Relaxed surfaces of GeNLaSr2 (Pnma)

Miller indices refer to the conventional cell with roughly a = 7.3 Å, b = 9.6 Å, c = 7.2 Å. A slab's termination, or an adsorbate's site, needn't be the most stable one. Unless it was free, the lattice is the bulk crystal's, which may come from another functional.

A (100) slab (8 Ge, 8 La, 8 N and 16 Sr atoms), relaxed in r2SCAN:
40
Lattice="7.2711 0 0 0 9.9116 0 0 0 29.7025" pbc="T T F"
Sr 4.923 5.055 8.119
Sr 4.923 9.812 8.119
La 0.473 7.434 9.199
N 7.086 5.091 9.327
N 7.086 9.776 9.327
La 7.108 2.478 9.53
Ge 4.068 2.478 9.711
Ge 3.647 7.434 9.748
Sr 2.097 0.236 10.888
Sr 2.097 4.72 10.888
Sr 5.748 5.269 11.525
Sr 5.748 9.598 11.525
Ge 0.036 2.478 12.663
La 3.198 7.434 12.91
La 4.084 2.478 13.029
N 3.617 4.966 13.055
N 3.617 9.902 13.055
Ge 0.124 7.434 13.27
Sr 1.517 0.327 14.545
Sr 1.517 4.629 14.545
Sr 5.153 5.283 15.158
Sr 5.153 9.585 15.158
Ge 3.759 2.478 16.433
N 7.253 0.01 16.648
N 7.253 4.946 16.648
La 0.448 7.434 16.674
La 6.834 2.478 16.792
Ge 3.672 7.434 17.04
Sr 2.113 0.313 18.178
Sr 2.113 4.643 18.178
Sr 5.733 5.191 18.814
Sr 5.733 9.676 18.814
Ge 0.012 2.478 19.955
Ge 0.432 7.434 19.992
La 3.472 7.434 20.173
N 3.45 0.135 20.376
N 3.45 4.82 20.376
La 4.108 2.478 20.504
Sr 1.288 0.099 21.583
Sr 1.288 4.857 21.583

A (001) slab (8 Ge, 8 La, 8 N and 16 Sr atoms), relaxed in r2SCAN:
40
Lattice="7.3228 0 0 0 9.9116 0 0 0 29.5824" pbc="T T F"
Sr 6.007 5.052 8.071
Sr 6.007 9.815 8.071
N 3.866 5.051 9.304
La 3.285 7.434 9.316
N 3.866 9.816 9.304
La 3.793 2.478 9.526
Ge 6.933 2.478 9.646
Ge 7.219 7.434 9.733
Sr 1.555 0.074 10.834
Sr 1.555 4.882 10.834
Sr 5.227 5.229 11.493
Sr 5.227 9.639 11.493
Ge 3.696 2.478 12.69
La 7.04 2.478 12.709
Ge 3.381 7.434 12.939
N 0.035 0.037 13.032
N 0.035 4.919 13.032
La 0.203 7.434 13.18
Sr 2.203 0.215 14.412
Sr 2.203 4.741 14.412
Sr 5.864 0.215 15.171
Sr 5.864 4.741 15.171
La 3.864 7.434 16.402
N 3.697 0.037 16.55
N 3.697 4.919 16.55
Ge 7.043 7.434 16.644
Ge 0.034 2.478 16.892
La 3.378 2.478 16.874
Sr 1.566 5.229 18.09
Sr 1.566 9.639 18.09
Sr 5.216 0.074 18.748
Sr 5.216 4.882 18.748
Ge 3.557 7.434 19.85
Ge 3.271 2.478 19.937
La 0.132 2.478 20.056
N 0.204 5.051 20.279
La 6.946 7.434 20.266
N 0.204 9.816 20.279
Sr 2.346 5.052 21.511
Sr 2.346 9.815 21.511

A (121) slab (12 Ge, 12 La, 12 N and 24 Sr atoms), relaxed in r2SCAN with the first 22 atoms held:
60
Lattice="10.3195 0 0 -0.0732 14.3083 0 0 0 26.0469" pbc="T T F"
La 3.061 3.453 11.079
La 7.259 10.279 11.394
Sr 2.998 7.116 11.486
Sr 2.125 14.259 11.496
La 7.533 2.954 11.558
Sr 0.023 5.062 12.479
Ge 5.052 1.616 12.843
Ge 10.095 1.531 12.925
N 2.598 5.005 13.023
N 7.758 5.005 13.023
N 2.562 12.16 13.023
N 7.721 12.16 13.023
Sr 5.146 12.706 12.988
Ge 5.421 8.48 13.122
Sr -0.023 11.613 13.059
Ge 0.145 8.395 13.204
Sr 5.174 4.948 13.568
La 7.982 7.057 14.489
Sr 2.198 2.895 14.561
Sr 2.998 10.06 14.551
La 8.184 14.04 14.653
La 2.136 6.558 14.968
Sr 7.619 3.952 8.127
La 2.472 6.359 8.113
Sr 7.944 11.097 8.111
La 2.47 13.453 8.101
Sr 5.185 8.677 8.898
N 2.589 0.928 9.204
Sr 5.286 1.16 9.33
Sr 0.046 1.884 9.281
N 2.611 8.164 9.251
Ge -0.005 5.131 9.367
N 7.762 1.905 9.516
Ge 5.004 5.085 9.524
N 7.677 9.102 9.485
Sr 10.254 8.567 9.649
Ge 5.114 12.114 9.563
Ge 0.213 12.056 9.682
Sr 7.441 6.653 10.939
Sr 8.077 13.83 10.924
La 2.712 10.73 10.988
Sr 8.075 3.358 15.108
Sr 7.366 10.489 15.123
La 2.411 13.589 15.059
Sr 5.262 1.444 16.398
Ge 4.91 12.263 16.365
Ge 0.193 4.925 16.523
N 7.754 8.106 16.531
Ge 0.009 12.205 16.484
N 7.839 0.908 16.562
Ge 5.202 4.879 16.679
Sr 10.23 8.851 16.717
N 2.586 1.846 16.796
Sr 5.15 8.127 16.766
N 2.608 9.083 16.843
Sr 0.012 1.333 17.149
La 2.724 3.651 17.934
Sr 7.897 6.059 17.92
La 2.653 10.866 17.945
Sr 7.499 13.222 17.936

A (010) slab (8 Ge, 8 La, 8 N and 16 Sr atoms), relaxed in r2SCAN with the first 20 atoms held:
40
Lattice="7.2711 0 0 0 7.3228 0 0 0 33.3385" pbc="T T F"
La 4.123 0.168 12.776
Ge 3.719 3.375 12.776
La 6.784 3.829 12.776
Ge 7.188 7.037 12.776
Sr 1.518 1.539 14.901
Sr 2.118 5.201 14.901
N 3.636 0 15.254
N 0 3.661 15.254
Sr 5.153 2.122 15.607
Sr 5.753 5.784 15.607
Ge 0.083 0.286 17.732
La 0.488 3.494 17.732
Ge 3.553 3.948 17.732
La 3.148 7.155 17.732
Sr 5.153 2.122 19.856
Sr 5.753 5.784 19.856
N 3.636 0 20.21
N 0 3.661 20.21
Sr 1.518 1.539 20.563
Sr 2.118 5.201 20.563
La 0.427 3.517 7.912
La 3.208 7.178 7.912
Ge 0.173 0.268 8.13
Ge 3.463 3.929 8.13
Sr 5.221 2.055 9.893
Sr 5.685 5.717 9.893
N 0.035 3.659 10.178
N 3.6 7.32 10.178
Sr 1.598 1.618 10.633
Sr 2.038 5.28 10.633
La 4.11 0.134 22.723
La 6.796 3.795 22.723
Ge 3.66 3.475 22.896
Ge 7.247 7.137 22.896
N 7.195 3.635 24.945
N 3.712 7.296 24.945
Sr 1.711 1.728 24.954
Sr 1.924 5.39 24.954
Sr 5.369 1.916 25.523
Sr 5.538 5.577 25.523
